Relaxed point defects in K2BiSTe (P-1)

Each is one defect in a periodic cell, named by the atoms that it adds and removes. Nearby atoms may have rearranged, and its site needn't be the most stable one. Unless it was free, the lattice is the bulk crystal's, which may come from another functional.

One Bi vacancy (Bi11K24S12Te12, net moment 1 μB), relaxed in r2SCAN+rVV10:
59
Lattice="-2.5756 5.227 11.1071 10.7292 8.0063 0.2287 0.7108 5.1881 -21.4491" pbc="T T T"
S 5.253 10.052 -17.454
Bi 2.399 7.174 -16.283
Te 8.821 14.014 -15.954
Bi 5.048 8.417 -15.57
K 6.821 11.593 -14.512
S 2.284 5.651 -14.305
K -0.297 7.109 -13.219
K 10.92 11.432 -13.078
K 2.186 11.326 -12.818
S 8.366 12.864 -11.872
K 3.909 6.75 -11.817
K 5.741 14.617 -11.658
Bi 5.631 9.991 -10.885
Te 1.812 4.425 -10.319
Te -0.187 10.153 -10.182
Te 3.944 12.151 -10.067
Bi 8.242 11.222 -9.983
K -0.801 6.467 -9.254
S 5.168 8.23 -9.132
S 7.191 15.941 -8.958
K 2.579 9.722 -8.014
K 3.318 6.02 -7.611
K 5.238 13.857 -7.425
K -1.9 9.366 -6.798
S 0.707 7.539 -6.619
K 6.754 9.396 -6.43
Te 1.897 3.535 -5.717
Bi 8.466 12.64 -5.483
Te 3.977 11.356 -5.353
Bi 0.384 5.795 -4.823
Te 5.012 6.984 -4.746
Te 7.026 14.989 -4.673
K 10.793 9.171 -3.809
K 2.192 8.962 -3.681
S 8.213 10.984 -3.609
K 3.526 4.454 -2.811
K 5.662 12.452 -2.571
K 6.345 8.715 -2.077
S 1.533 2.315 -1.466
K -0.946 4.067 -1.09
S 3.81 10.162 -1.012
Bi 9.608 7.366 -0.238
Te 4.847 6.138 -0.088
Bi 0.769 7.372 -0.102
Te 7.015 14.138 0.106
Bi 3.448 8.455 0.81
Te 8.115 9.568 0.824
K 2.833 3.523 1.241
S 0.495 5.657 1.705
K 5.244 11.65 1.718
K -2.071 7.053 2.791
K 6.651 7.068 2.776
K 9.368 11.395 3.407
K 2.062 6.721 4.377
S 6.743 12.779 4.413
Bi 3.881 9.938 5.383
Te 0.261 4.304 6.088
Bi 6.535 11.1 6.277
S 3.543 8.193 7.155
